Relaxed structures: Pm-3n W(100) on Pm-3n Mo3Ge(100)

1 cell of W(100) on 1 of Mo3Ge(100), with [010] along [010]; the film is strained by −2.1% and −2.1% in the plane and +1.3% along its normal. The learned potential PET-MAD placed the film on the substrate, for up to three pairs of terminations. DFT then relaxed up to 6 Å on each side of the interface, with the rest of the substrate held and the rest of the film rigid, and the same atoms of each slab alone.

The interface (Ge5Mo15W20), relaxed in r2SCAN+rVV10:
40
Lattice="4.9318 0 0 0 4.9318 0 0 0 38.4" pbc="T T F"
Ge 2.466 2.467 7.42
Mo 3.692 0.001 7.632
Mo 1.244 4.929 7.636
Mo 0.002 2.466 8.426
Mo 2.467 1.24 9.85
Ge 0.002 0.001 9.91
Mo 2.467 3.697 9.851
Mo 0 2.466 10.984
Mo 1.233 0 12.267
Mo 3.699 0 12.267
Ge 2.466 2.466 12.267
Mo 4.931 2.465 13.49
Mo 2.466 1.239 14.714
Mo 2.465 3.691 14.715
Ge 4.931 4.931 14.734
Mo 4.931 2.465 15.958
Ge 2.465 2.464 17.225
Mo 1.25 4.93 17.179
Mo 3.68 4.93 17.179
Mo 4.931 2.464 18.433
W 2.464 1.232 19.714
W 2.465 3.695 19.714
W 4.931 4.929 19.716
W 4.93 2.463 20.973
W 1.228 4.929 22.239
W 3.7 4.929 22.239
W 2.464 2.463 22.266
W 4.93 2.463 23.517
W 2.464 1.231 24.805
W 2.465 3.696 24.806
W 4.93 4.928 24.806
W 4.93 2.464 26.06
W 2.466 2.465 27.336
W 1.224 4.931 27.362
W 3.704 4.929 27.363
W 4.931 2.465 28.621
W 2.465 1.229 29.819
W 2.467 3.71 29.818
W 0.001 0.001 30.052
W 4.929 2.468 31.031

The strained slab of Pm-3n W(100) alone (W20), relaxed in r2SCAN+rVV10:
20
Lattice="4.9318 0 0 0 4.9318 0 0 0 25.6" pbc="T T F"
W 4.926 4.923 7.157
W 2.463 1.222 7.301
W 2.458 3.698 7.298
W 4.928 2.459 8.191
W 2.461 2.458 9.704
W 1.218 4.925 9.676
W 3.705 4.924 9.675
W 4.927 2.459 10.883
W 2.459 1.227 12.211
W 2.46 3.692 12.212
W 4.926 4.924 12.212
W 4.926 2.46 13.466
W 2.461 2.461 14.742
W 1.22 4.927 14.768
W 3.699 4.925 14.769
W 4.926 2.461 16.026
W 2.461 1.225 17.225
W 2.463 3.706 17.224
W 4.929 4.929 17.457
W 4.925 2.464 18.437

The interface (Ge5Mo15W20), relaxed in r2SCAN+rVV10:
40
Lattice="4.9318 0 0 0 4.9318 0 0 0 38.4" pbc="T T F"
Mo 0.004 2.466 7.425
Ge 4.928 0.002 8.14
Mo 2.466 1.224 8.614
Mo 2.464 3.707 8.609
Mo 0.002 2.467 9.734
Mo 1.209 0.001 10.927
Mo 3.724 0 10.924
Ge 2.469 2.468 10.999
Mo 0.002 2.465 12.21
Ge 0 0 13.416
Mo 2.466 1.233 13.416
Mo 2.466 3.699 13.416
Mo 0 2.465 14.648
Mo 1.23 0 15.869
Ge 2.465 2.465 15.89
Mo 3.701 4.931 15.87
Mo 4.931 2.465 17.127
Mo 2.465 1.218 18.347
Mo 2.464 3.711 18.347
Ge 4.93 4.931 18.379
W 4.93 2.465 19.615
W 2.464 2.465 20.897
W 1.227 4.929 20.868
W 3.7 4.931 20.867
W 4.929 2.464 22.171
W 2.462 1.233 23.411
W 2.464 3.696 23.412
W 4.929 4.93 23.438
W 4.929 2.464 24.72
W 2.463 2.465 25.974
W 1.23 4.93 25.974
W 3.696 4.93 25.973
W 4.928 2.465 27.276
W 4.93 0.001 28.471
W 2.462 1.242 28.491
W 2.463 3.693 28.491
W 4.926 2.469 29.944
W 1.231 0.007 30.853
W 3.693 0.003 30.858
W 2.467 2.472 31.017

The strained slab of Pm-3n W(100) alone (W20), relaxed in r2SCAN+rVV10:
20
Lattice="4.9318 0 0 0 4.9318 0 0 0 25.6" pbc="T T F"
W 4.923 2.464 7.167
W 2.457 2.464 8.179
W 1.209 4.93 8.339
W 3.704 4.929 8.339
W 4.923 2.464 9.575
W 2.457 1.235 10.804
W 2.457 3.693 10.805
W 4.923 4.93 10.865
W 4.923 2.464 12.15
W 2.457 2.465 13.388
W 1.224 4.931 13.388
W 3.69 4.93 13.387
W 4.921 2.465 14.69
W 4.923 0.001 15.885
W 2.455 1.242 15.905
W 2.456 3.693 15.906
W 4.919 2.469 17.358
W 1.225 0.007 18.267
W 3.687 0.004 18.272
W 2.461 2.472 18.431

The interface (Ge5Mo15W20), relaxed in r2SCAN+rVV10:
40
Lattice="4.9318 0 0 0 4.9318 0 0 0 38.4" pbc="T T F"
Mo 0.004 2.466 7.147
Ge 4.928 0.002 7.862
Mo 2.466 1.224 8.336
Mo 2.464 3.707 8.332
Mo 0.002 2.467 9.457
Mo 1.209 0.001 10.649
Mo 3.724 0 10.647
Ge 2.469 2.468 10.721
Mo 0.002 2.465 11.933
Ge 0 0 13.139
Mo 2.466 1.233 13.139
Mo 2.466 3.699 13.139
Mo 0 2.466 14.385
Mo 1.241 0 15.572
Mo 3.691 0 15.573
Ge 2.466 2.466 15.591
Mo 0 2.466 16.929
Ge 0 0 17.938
Mo 2.466 1.254 18.039
Mo 2.466 3.677 18.038
W 0 2.466 19.576
W 1.228 0 20.259
W 3.703 0 20.259
W 2.465 2.466 21.002
W 2.465 0 22.617
W 4.931 1.244 22.564
W 4.931 3.688 22.564
W 2.465 2.466 23.72
W 1.234 0 25.091
W 3.698 0.001 25.092
W 4.93 2.466 25.091
W 2.466 2.466 26.346
W 2.467 0.002 27.622
W 4.931 1.24 27.649
W 0.001 3.692 27.647
W 2.467 2.467 28.906
W 1.231 0.001 30.104
W 3.712 0.003 30.104
W 0.003 2.469 30.337
W 2.47 2.465 31.317
